Relaxed surfaces of Ca3Al2Si3O12 (Ia-3d)

Miller indices refer to the conventional cell with roughly a = 11.8 Å. A slab's termination, or an adsorbate's site, needn't be the most stable one. Unless it was free, the lattice is the bulk crystal's, which may come from another functional.

A (100) slab with Al4Ca8Si2O22 beyond the crystal's formula (Al40Ca62O238Si56), relaxed in r2SCAN:
396
Lattice="11.8456 0 0 0 23.6911 0 0 0 29.8269" pbc="T T F"
Ca 3.073 0.007 7.513
Ca 8.881 5.914 7.522
Ca 2.942 11.831 7.522
O 6.294 17.125 7.688
O 11.357 18.428 7.652
O 6.677 5.339 7.815
O 11.079 6.499 7.824
O 5.142 11.24 7.832
O 0.763 12.425 7.838
O 5.271 23.109 7.816
O 0.801 0.56 7.858
O 10.742 2.555 8.493
O 4.816 3.35 8.501
O 1.106 8.479 8.507
O 7.029 9.272 8.51
O 10.715 14.374 8.477
O 1.196 20.411 8.539
O 7.261 21.233 8.479
O 8.32 1.344 8.642
O 2.307 4.448 8.592
O 3.607 7.389 8.583
O 9.515 10.399 8.597
O 8.17 13.37 8.605
O 4.698 15.133 8.561
O 2.202 16.239 8.619
O 3.634 19.183 8.574
Ca 11.74 16.479 8.682
Ca 5.907 19.089 8.653
Si 11.788 19.375 8.835
Ca 6.068 1.421 8.875
Ca 0.059 4.513 8.89
Ca 5.861 7.318 8.883
Ca 11.773 10.438 8.89
Ca 5.924 13.225 8.887
Si 5.881 16.224 8.93
Si 0.084 1.519 8.968
Si 6.01 4.398 8.961
Si 11.753 7.441 8.965
Si 5.829 10.309 8.973
Si 0.058 13.365 8.963
Si 5.957 22.175 8.959
Ca 0.223 22.321 9.004
Al 9.017 2.853 9.227
Al 3.125 3.025 9.235
Al 2.798 8.813 9.243
Al 8.729 8.951 9.239
Al 9.041 14.808 9.196
O 10.499 20.517 9.194
Al 2.925 20.644 9.226
Al 3.038 14.816 9.279
Al 8.677 20.458 9.289
O 3.502 1.184 9.372
O 9.388 4.723 9.374
O 8.375 7.094 9.374
O 2.438 10.642 9.385
O 3.429 12.99 9.393
O 9.471 16.536 9.448
O 8.227 18.811 9.435
O 2.569 22.504 9.364
O 7.128 15.282 9.515
O 4.822 21.129 9.529
O 1.236 2.502 9.615
O 7.17 3.393 9.564
O 10.594 8.446 9.585
O 4.674 9.305 9.603
O 1.214 14.36 9.62
O 11.295 0.446 10.098
O 5.416 5.435 10.117
O 0.497 6.402 10.119
O 6.413 11.354 10.123
O 11.332 12.32 10.121
O 5.396 17.281 10.124
O 0.396 18.378 10.092
O 6.487 23.218 10.136
Ca 2.957 5.921 10.233
Ca 8.877 11.879 10.247
Ca 2.951 17.754 10.221
Si 3.018 0.006 10.449
Ca 8.853 0.03 10.355
Si 8.881 5.909 10.441
Si 8.863 17.679 10.421
Si 2.938 11.816 10.466
O 9.407 2.391 10.909
O 3.487 3.515 10.905
O 2.432 8.312 10.912
O 8.356 9.442 10.906
O 9.386 14.238 10.882
O 3.445 15.358 10.924
O 2.499 20.181 10.894
O 8.44 21.263 10.859
O 1.815 0.499 11.442
O 5.488 1.772 11.432
O 11.395 4.149 11.424
O 6.368 7.686 11.426
O 0.443 10.071 11.428
O 5.451 13.605 11.418
O 11.378 16.017 11.445
O 10 18.349 11.444
O 0.468 21.906 11.386
O 7.721 5.384 11.472
O 10.038 6.445 11.467
O 4.105 11.293 11.485
O 1.786 12.365 11.484
O 7.721 17.155 11.496
O 6.42 19.532 11.451
O 4.162 23.158 11.475
Al 0.002 0.017 11.934
Al 0 5.946 11.919
Al 5.908 5.903 11.918
Al 5.918 11.82 11.929
Al 11.826 11.872 11.927
Al 5.93 17.729 11.9
Al 11.814 17.807 11.88
Al 5.949 23.677 11.934
Si 4.503 2.934 12.036
Ca 7.428 2.937 11.967
Ca 1.508 3.029 11.973
Si 10.425 2.983 12.032
Ca 4.41 8.826 11.981
Si 1.415 8.905 12.039
Si 7.34 8.857 12.034
Ca 10.334 8.948 11.972
Si 4.477 14.772 12.041
Ca 7.414 14.753 11.96
Si 10.401 14.834 12.014
Ca 1.472 14.895 11.997
Ca 4.475 20.65 11.968
Si 1.464 20.746 12.018
Si 7.39 20.701 12.023
Ca 10.372 20.774 12.017
O 1.78 5.414 12.338
O 4.132 6.425 12.339
O 10.051 11.336 12.341
O 7.697 12.345 12.342
O 1.772 17.296 12.308
O 4.146 18.276 12.328
O 7.731 0.519 12.358
O 10.068 23.177 12.355
O 11.461 1.8 12.509
O 5.525 4.115 12.53
O 0.382 7.729 12.529
O 6.308 10.027 12.531
O 11.434 13.658 12.514
O 5.508 15.944 12.529
O 0.416 19.595 12.52
O 6.374 21.892 12.502
O 2.515 21.308 13.148
O 3.433 2.388 13.162
O 9.362 3.521 13.163
O 8.405 8.311 13.162
O 2.477 9.444 13.172
O 3.417 14.223 13.173
O 9.344 15.362 13.159
O 8.45 20.189 13.162
Si 2.959 17.775 13.348
Si 8.898 0.002 13.399
Si 2.955 5.922 13.37
Ca 8.879 5.927 13.439
Si 8.876 11.845 13.375
Ca 8.884 17.758 13.437
Ca 2.949 11.849 13.468
Ca 2.977 23.687 13.454
O 5.406 0.441 13.739
O 11.308 5.474 13.736
O 6.44 6.368 13.744
O 0.522 11.399 13.744
O 5.387 12.288 13.744
O 11.311 17.339 13.735
O 6.464 18.209 13.735
O 0.54 23.24 13.724
O 9.43 1.172 14.429
O 7.095 2.498 14.37
O 1.165 3.426 14.374
O 3.487 4.753 14.415
O 2.422 7.086 14.416
O 4.737 8.417 14.383
O 10.666 9.348 14.379
O 8.347 10.672 14.416
O 9.41 13.009 14.418
O 7.093 14.336 14.376
O 1.164 15.274 14.372
O 3.479 16.601 14.391
O 2.443 18.947 14.4
O 4.771 20.272 14.363
O 10.689 21.196 14.372
O 8.364 22.527 14.431
Ca 0.007 1.48 14.917
Si 5.93 1.467 14.915
Al 2.961 2.961 14.913
Al 8.884 2.961 14.913
Ca 5.916 4.442 14.91
Si 11.839 4.455 14.912
Si 5.909 7.392 14.915
Ca 11.831 7.407 14.909
Al 2.945 8.886 14.923
Al 8.874 8.891 14.902
Ca 5.908 10.369 14.916
Si 11.833 10.383 14.922
Si 5.929 13.306 14.922
Ca 11.837 13.331 14.918
Al 2.961 14.807 14.913
Al 8.884 14.807 14.913
Ca 5.931 16.283 14.909
Si 11.839 16.308 14.905
Ca 0.015 19.245 14.911
Si 5.935 19.231 14.905
Al 2.978 20.728 14.904
Al 8.895 20.723 14.925
Si 0.014 22.222 14.912
Ca 5.937 22.207 14.918
O 2.436 1.17 15.412
O 8.338 4.75 15.398
O 9.404 7.087 15.396
O 3.48 10.667 15.427
O 2.444 13.013 15.436
O 8.359 16.605 15.409
O 9.421 18.941 15.411
O 7.102 20.265 15.448
O 1.186 21.197 15.444
O 3.501 22.528 15.411
O 4.758 2.497 15.453
O 10.673 3.425 15.457
O 7.08 8.418 15.455
O 1.151 9.341 15.464
O 4.759 14.34 15.455
O 10.675 15.278 15.451
O 6.46 0.449 16.091
O 0.516 5.481 16.088
O 5.383 6.374 16.103
O 11.304 11.405 16.092
O 6.458 12.275 16.092
O 0.535 17.326 16.083
O 5.401 18.215 16.082
O 11.329 23.246 16.083
Ca 2.946 5.927 16.373
Si 8.87 5.921 16.428
Ca 8.884 11.855 16.39
Ca 2.974 17.765 16.358
Ca 8.889 23.687 16.388
Si 2.968 0.001 16.457
Si 2.964 11.839 16.479
Si 8.893 17.769 16.452
O 8.406 2.402 16.664
O 2.489 3.535 16.665
O 3.408 8.306 16.679
O 9.318 9.425 16.665
O 8.425 14.252 16.667
O 2.506 15.391 16.654
O 3.446 20.17 16.655
O 9.363 21.303 16.665
O 0.398 1.808 17.297
O 6.307 4.123 17.318
O 11.394 7.722 17.325
O 5.507 10.019 17.307
O 0.414 13.67 17.298
O 6.334 15.956 17.313
O 11.46 19.587 17.296
O 5.541 21.885 17.298
O 4.143 0.509 17.489
O 10.037 5.403 17.469
O 7.701 6.437 17.472
O 1.777 11.337 17.499
O 4.151 12.318 17.519
O 10.072 17.269 17.485
O 7.718 18.278 17.486
O 1.791 23.189 17.488
Si 7.343 2.94 17.795
Si 1.42 2.989 17.791
Ca 7.396 8.84 17.81
Si 4.458 8.868 17.809
Si 10.378 8.913 17.804
Ca 4.451 14.719 17.83
Si 1.445 14.842 17.786
Si 7.368 14.78 17.813
Si 4.508 20.709 17.788
Ca 1.513 20.788 17.846
Si 10.429 20.757 17.793
Al 0.014 0.02 17.909
Ca 4.415 2.894 17.854
Ca 10.341 2.986 17.86
Al 5.921 5.905 17.893
Al 11.82 5.937 17.893
Ca 1.447 8.964 17.859
Al 5.954 11.807 17.947
Al 11.839 11.885 17.927
Ca 10.354 14.861 17.867
Al 5.942 17.742 17.9
Al 0.004 17.794 17.898
Ca 7.434 20.666 17.855
Al 5.922 23.668 17.908
O 10.047 12.459 18.331
O 4.137 17.249 18.343
O 1.818 18.321 18.342
O 10.048 0.539 18.355
O 6.373 1.773 18.403
O 0.435 4.151 18.395
O 4.108 5.424 18.385
O 1.761 6.455 18.352
O 5.455 7.708 18.441
O 11.349 10.081 18.376
O 7.769 11.265 18.383
O 6.39 13.597 18.382
O 0.472 16.008 18.409
O 5.48 19.543 18.399
O 11.4 21.928 18.401
O 7.73 23.169 18.36
O 2.436 2.408 18.921
O 8.362 3.532 18.918
O 3.424 9.433 18.933
O 2.477 14.256 18.903
O 8.382 15.376 18.945
O 9.413 20.172 18.921
O 3.491 21.302 18.915
O 9.328 8.351 18.968
Si 8.887 0.014 19.386
Si 2.905 5.916 19.378
Si 8.905 11.935 19.406
Si 2.985 17.798 19.361
Ca 8.916 5.893 19.472
Ca 2.966 0.002 19.594
Ca 2.972 11.86 19.606
Ca 8.891 17.735 19.58
O 0.507 0.488 19.71
O 6.473 5.477 19.729
O 11.282 6.396 19.691
O 5.527 11.236 19.735
O 0.527 12.333 19.703
O 6.437 17.294 19.706
O 11.356 18.26 19.704
O 5.426 23.212 19.707
O 4.686 3.421 20.212
O 4.709 15.254 20.207
O 1.249 20.309 20.224
O 7.174 21.168 20.242
O 10.599 2.53 20.262
O 1.101 8.485 20.298
O 10.64 14.332 20.311
O 9.541 10.802 20.392
O 8.298 13.078 20.379
O 2.494 16.624 20.434
O 3.485 18.972 20.442
O 8.381 1.2 20.453
O 2.421 4.739 20.455
O 3.354 7.11 20.463
Al 9.092 9.155 20.538
Al 2.884 14.798 20.548
O 9.393 22.52 20.453
Al 2.797 2.897 20.592
Al 8.751 3.07 20.6
Al 2.998 8.97 20.601
O 7.269 9.097 20.633
Al 8.728 14.805 20.631
Al 9.039 20.663 20.588
Al 3.125 20.801 20.584
Ca 5.699 7.293 20.823
Ca 5.864 1.409 20.937
Si 11.758 1.525 20.866
Si 5.839 4.404 20.859
Si 11.812 7.439 20.868
Si 0.042 13.39 20.897
Si 5.864 16.249 20.864
Ca -0.001 16.389 20.939
Ca 5.996 19.176 20.937
Si 0.094 19.305 20.854
Si 6.016 22.173 20.862
Ca 0.062 22.295 20.944
Ca 11.7 4.501 20.952
Si 5.981 10.238 20.992
Ca 6.028 13.134 21.145
O 3.615 1.475 21.235
O 9.448 4.578 21.185
Ca 0.016 10.525 21.174
O 3.721 13.375 21.208
O 9.598 16.244 21.222
O 8.254 19.215 21.23
O 2.316 22.225 21.244
O 1.107 2.573 21.326
O 7.026 3.368 21.334
O 10.507 8.381 21.348
O 4.726 9.203 21.288
O 2.288 10.431 21.253
O 1.224 14.481 21.266
O 10.74 20.342 21.317
O 4.817 21.135 21.32
O 7.054 15.24 21.35
O 11.092 0.583 22.012
O 5.122 5.363 21.969
O 0.652 6.505 22.011
O 5.159 17.189 21.989
O 0.781 18.374 21.995
O 6.689 23.115 22.003
O 11.475 12.489 22.138
O 6.411 11.186 22.175
Ca 8.887 0.009 22.305
Ca 2.85 5.916 22.314
Ca 2.981 17.783 22.305

A (100) slab with Al4Ca8Si2O22 beyond the crystal's formula (Al40Ca62O238Si56, net moment 8 μB), relaxed in r2SCAN:
396
Lattice="11.8456 0 0 0 23.6911 0 0 0 29.8269" pbc="T T F"
Ca 3.074 0.032 7.52
Ca 8.911 5.898 7.528
Ca 2.917 11.837 7.513
O 11.363 18.436 7.649
O 6.31 17.113 7.69
O 6.683 5.352 7.829
O 11.101 6.494 7.824
O 5.112 11.227 7.838
O 0.766 12.459 7.83
O 5.26 23.098 7.818
O 0.802 0.563 7.856
O 10.751 2.564 8.495
O 4.819 3.352 8.497
O 3.668 7.535 8.508
O 1.12 8.472 8.508
O 7.03 9.273 8.51
O 8.129 13.456 8.525
O 10.693 14.382 8.483
O 2.192 16.177 8.547
O 1.206 20.417 8.55
O 7.26 21.232 8.479
O 2.352 4.511 8.614
O 9.484 10.47 8.62
O 4.688 15.128 8.571
Ca 5.947 19.058 8.616
O 3.629 19.209 8.553
O 8.322 1.328 8.656
Ca 11.678 16.51 8.662
Si 11.794 19.375 8.827
Ca 6.095 1.425 8.869
Ca 0.101 4.502 8.885
Ca 5.978 7.308 8.933
Ca 11.7 10.443 8.859
Ca 5.863 13.222 8.919
Si 5.895 16.216 8.914
Si 0.09 1.525 8.969
Si 6.009 4.398 8.965
Si 11.756 7.434 8.976
Si 5.821 10.293 8.961
Si 0.063 13.395 8.959
Si 5.951 22.168 8.959
Ca 0.219 22.328 8.994
Al 9.019 2.834 9.221
Al 3.116 3.051 9.232
Al 8.769 8.991 9.229
Al 9.042 14.852 9.206
O 10.506 20.523 9.204
Al 2.923 20.675 9.234
Al 2.748 8.878 9.264
Al 3.06 14.784 9.292
Al 8.683 20.474 9.29
O 3.504 1.197 9.381
O 9.392 4.722 9.38
O 8.395 7.105 9.371
O 2.419 10.665 9.391
O 3.425 12.983 9.4
O 8.226 18.83 9.447
O 2.57 22.516 9.369
O 7.116 15.218 9.52
O 9.458 16.562 9.45
O 4.817 21.109 9.526
O 1.242 2.507 9.606
O 7.165 3.405 9.574
O 10.615 8.445 9.583
O 4.658 9.261 9.588
O 1.215 14.428 9.591
O 11.304 0.447 10.1
O 5.402 5.448 10.115
O 0.515 6.399 10.126
O 6.391 11.342 10.118
O 11.351 12.344 10.118
O 5.399 17.271 10.12
O 0.414 18.366 10.087
O 6.476 23.207 10.139
Ca 8.875 11.882 10.242
Ca 2.958 17.767 10.242
Ca 8.853 0.033 10.343
Ca 2.965 5.923 10.256
Si 8.892 5.911 10.44
Si 8.857 17.701 10.431
Si 3.021 0.021 10.452
Si 2.928 11.821 10.48
O 9.412 2.392 10.911
O 3.491 3.524 10.91
O 2.437 8.312 10.911
O 8.358 9.445 10.905
O 9.374 14.239 10.873
O 3.433 15.368 10.924
O 2.507 20.175 10.895
O 8.441 21.268 10.864
O 5.49 1.773 11.438
O 11.403 4.149 11.43
O 6.369 7.69 11.42
O 0.45 10.076 11.43
O 5.431 13.6 11.416
O 11.366 16.018 11.442
O 10.002 18.357 11.448
O 0.476 21.907 11.384
O 1.819 0.504 11.452
O 7.722 5.399 11.469
O 10.046 6.443 11.471
O 4.096 11.28 11.485
O 1.784 12.385 11.492
O 7.721 17.157 11.5
O 6.421 19.532 11.46
O 4.162 23.158 11.477
Al 0.004 0.021 11.93
Al 0.003 5.94 11.919
Al 5.912 5.9 11.924
Al 5.913 11.813 11.935
Al 11.824 11.876 11.923
Al 5.932 17.731 11.892
Al 11.814 17.812 11.87
Al 5.95 23.678 11.932
Si 4.506 2.936 12.037
Ca 7.432 2.936 11.958
Ca 1.511 3.02 11.966
Si 10.428 2.984 12.033
Ca 4.413 8.817 11.999
Si 1.414 8.906 12.044
Si 7.345 8.859 12.031
Ca 10.338 8.94 11.962
Si 4.469 14.775 12.043
Ca 7.403 14.754 11.961
Si 10.39 14.836 12.011
Ca 1.459 14.898 11.999
Si 1.468 20.746 12.016
Ca 4.482 20.658 11.968
Si 7.393 20.703 12.026
Ca 10.375 20.783 12.013
O 1.787 5.416 12.337
O 4.134 6.43 12.344
O 10.046 11.342 12.328
O 7.69 12.345 12.335
O 1.773 17.294 12.304
O 4.142 18.273 12.321
O 7.731 0.518 12.358
O 10.072 23.176 12.357
O 11.463 1.8 12.513
O 5.529 4.119 12.53
O 0.386 7.729 12.53
O 6.307 10.026 12.53
O 11.424 13.662 12.513
O 5.503 15.941 12.529
O 0.419 19.595 12.516
O 6.375 21.891 12.509
O 2.518 21.305 13.147
O 3.437 2.39 13.163
O 9.363 3.523 13.164
O 8.407 8.311 13.16
O 2.48 9.445 13.173
O 3.409 14.225 13.171
O 9.334 15.361 13.157
O 8.454 20.187 13.165
Si 2.959 17.774 13.347
Si 8.899 0.002 13.396
Si 2.957 5.922 13.375
Ca 8.883 5.922 13.439
Si 8.873 11.846 13.368
Ca 8.883 17.763 13.441
Ca 2.98 -0.002 13.452
Ca 2.945 11.847 13.475
O 5.405 0.44 13.74
O 11.312 5.476 13.737
O 6.44 6.372 13.744
O 0.519 11.403 13.742
O 5.385 12.287 13.744
O 11.313 17.338 13.733
O 6.461 18.204 13.736
O 0.541 23.237 13.724
O 9.43 1.172 14.428
O 7.094 2.498 14.37
O 1.167 3.426 14.373
O 3.489 4.754 14.417
O 2.422 7.088 14.418
O 4.737 8.419 14.385
O 10.665 9.352 14.376
O 8.345 10.674 14.409
O 9.407 13.009 14.413
O 7.092 14.335 14.378
O 1.165 15.274 14.373
O 3.479 16.601 14.39
O 2.443 18.945 14.398
O 4.772 20.268 14.365
O 10.69 21.193 14.373
O 8.367 22.526 14.431
Ca 0.005 1.481 14.914
Si 5.928 1.468 14.915
Al 2.961 2.961 14.913
Al 8.884 2.961 14.913
Ca 5.918 4.442 14.913
Si 11.84 4.455 14.912
Si 5.909 7.392 14.917
Ca 11.828 7.406 14.911
Al 2.944 8.884 14.927
Al 8.873 8.888 14.901
Ca 5.909 10.368 14.922
Si 11.831 10.385 14.92
Si 5.928 13.305 14.923
Ca 11.835 13.331 14.917
Al 2.961 14.807 14.913
Al 8.884 14.807 14.913
Ca 5.934 16.283 14.91
Si 11.84 16.309 14.904
Ca 0.014 19.246 14.905
Si 5.937 19.229 14.907
Al 2.979 20.73 14.9
Al 8.895 20.726 14.926
Si 0.014 22.222 14.91
Ca 5.94 22.208 14.916
O 2.433 1.169 15.41
O 8.338 4.751 15.399
O 9.402 7.088 15.396
O 3.48 10.669 15.429
O 2.443 13.013 15.437
O 10.676 15.279 15.449
O 8.361 16.605 15.414
O 9.423 18.94 15.418
O 1.186 21.195 15.441
O 3.5 22.526 15.409
O 4.756 2.496 15.454
O 10.674 3.425 15.457
O 7.079 8.421 15.454
O 1.151 9.346 15.462
O 4.758 14.34 15.453
O 7.103 20.262 15.451
O 6.456 0.447 16.09
O 0.518 5.483 16.087
O 5.382 6.376 16.103
O 11.307 11.409 16.091
O 6.455 12.275 16.094
O 0.538 17.326 16.083
O 5.404 18.211 16.085
O 11.328 23.242 16.083
Ca 8.885 0 16.388
Ca 2.943 5.925 16.375
Si 8.869 5.921 16.431
Ca 8.885 11.851 16.386
Ca 2.978 17.767 16.352
Si 2.966 0.001 16.452
Si 2.964 11.84 16.48
Si 8.895 17.768 16.459
O 8.405 2.399 16.663
O 2.486 3.532 16.664
O 3.405 8.308 16.68
O 9.315 9.426 16.662
O 8.434 14.253 16.67
O 2.514 15.389 16.656
O 3.443 20.169 16.654
O 9.362 21.303 16.667
O 0.393 1.804 17.297
O 6.306 4.123 17.314
O 11.393 7.723 17.318
O 5.504 10.019 17.311
O 0.419 13.673 17.298
O 6.344 15.952 17.314
O 11.462 19.588 17.297
O 5.536 21.885 17.297
O 4.136 0.506 17.49
O 10.037 5.405 17.469
O 7.696 6.438 17.47
O 1.781 11.341 17.506
O 4.149 12.32 17.523
O 10.078 17.268 17.492
O 7.722 18.272 17.499
O 1.789 23.184 17.483
Si 7.34 2.939 17.794
Si 1.416 2.986 17.79
Ca 7.393 8.831 17.814
Si 4.455 8.867 17.811
Si 10.376 8.911 17.801
Ca 4.464 14.716 17.828
Si 1.454 14.838 17.784
Si 7.378 14.778 17.816
Si 4.508 20.708 17.783
Ca 1.51 20.797 17.828
Si 10.424 20.755 17.796
Al 0.01 0.023 17.903
Ca 4.412 2.903 17.861
Ca 10.336 2.987 17.869
Al 5.918 5.902 17.897
Al 11.819 5.936 17.895
Ca 1.441 8.956 17.859
Al 11.837 11.883 17.935
Ca 10.365 14.86 17.866
Al 5.945 17.738 17.904
Al 0.01 17.801 17.892
Ca 7.431 20.674 17.865
Al 5.919 23.674 17.908
Al 5.955 11.802 17.957
O 1.761 6.456 18.35
O 10.047 12.457 18.327
O 4.138 17.229 18.335
O 1.827 18.334 18.342
O 10.047 0.524 18.358
O 6.365 1.774 18.397
O 0.433 4.15 18.389
O 4.104 5.418 18.375
O 5.446 7.707 18.443
O 11.348 10.081 18.367
O 7.766 11.257 18.379
O 6.403 13.596 18.385
O 0.491 16.013 18.411
O 5.472 19.538 18.397
O 11.399 21.924 18.407
O 7.723 23.171 18.356
O 2.432 2.398 18.917
O 8.357 3.531 18.916
O 3.415 9.439 18.932
O 2.49 14.246 18.902
O 9.411 20.168 18.922
O 3.486 21.302 18.915
O 9.328 8.346 18.963
O 8.394 15.375 18.954
Si 2.995 17.793 19.347
Si 8.876 0.012 19.387
Si 2.902 5.901 19.375
Si 8.911 11.913 19.396
Ca 8.915 5.89 19.484
Ca 2.958 0 19.571
Ca 2.964 11.847 19.585
Ca 8.894 17.732 19.585
O 0.521 0.475 19.712
O 6.464 5.475 19.727
O 11.292 6.407 19.688
O 5.509 11.248 19.74
O 0.524 12.343 19.707
O 6.418 17.27 19.709
O 11.378 18.272 19.708
O 5.408 23.215 19.701
O 4.68 3.416 20.221
O 4.708 15.186 20.236
O 1.265 20.353 20.239
O 7.154 21.169 20.244
O 10.603 2.518 20.253
O 1.106 8.505 20.301
O 10.652 14.396 20.307
O 8.376 1.201 20.447
O 2.419 4.725 20.446
O 9.542 10.783 20.38
O 8.31 13.052 20.377
O 2.498 16.631 20.427
O 3.504 18.948 20.436
O 3.353 7.098 20.457
Al 9.085 9.14 20.537
Al 2.863 14.83 20.535
O 9.373 22.509 20.456
Al 2.806 2.872 20.595
Al 8.749 3.089 20.606
Al 2.999 8.939 20.593
O 7.262 9.091 20.623
Al 8.726 14.761 20.621
Al 8.999 20.623 20.598
Al 3.175 20.736 20.563
Ca 5.703 7.286 20.833
Ca 5.821 1.42 20.942
Si 11.76 1.525 20.862
Si 5.833 4.397 20.858
Si 11.818 7.446 20.867
Si 0.028 13.398 20.913
Si 5.86 16.219 20.868
Ca 0.059 16.392 20.908
Si 0.102 19.321 20.866
Si 6.012 22.179 20.851
Ca 11.79 22.306 20.894
Ca 11.673 4.498 20.958
Si 5.975 10.239 21
Ca 6.068 19.171 20.968
O 3.571 1.411 21.213
O 9.446 4.595 21.171
Ca 11.822 10.556 21.211
Ca 6.09 13.103 21.164
O 8.284 19.144 21.207
O 1.104 2.571 21.33
O 7.018 3.359 21.332
O 10.508 8.382 21.347
O 4.716 9.197 21.277
O 2.294 10.405 21.274
O 3.731 13.437 21.28
O 1.235 14.486 21.256
O 7.076 15.232 21.344
O 9.639 16.158 21.302
O 10.739 20.341 21.317
O 4.803 21.142 21.319
O 2.255 22.079 21.319
O 11.085 0.571 21.998
O 5.121 5.36 21.971
O 0.662 6.516 22.009
O 5.157 17.154 21.997
O 0.811 18.387 21.989
O 6.667 23.12 22.002
O 11.458 12.501 22.137
O 6.405 11.177 22.178
Ca 8.858 0.025 22.299
Ca 2.849 5.891 22.307
Ca 3.006 17.777 22.314
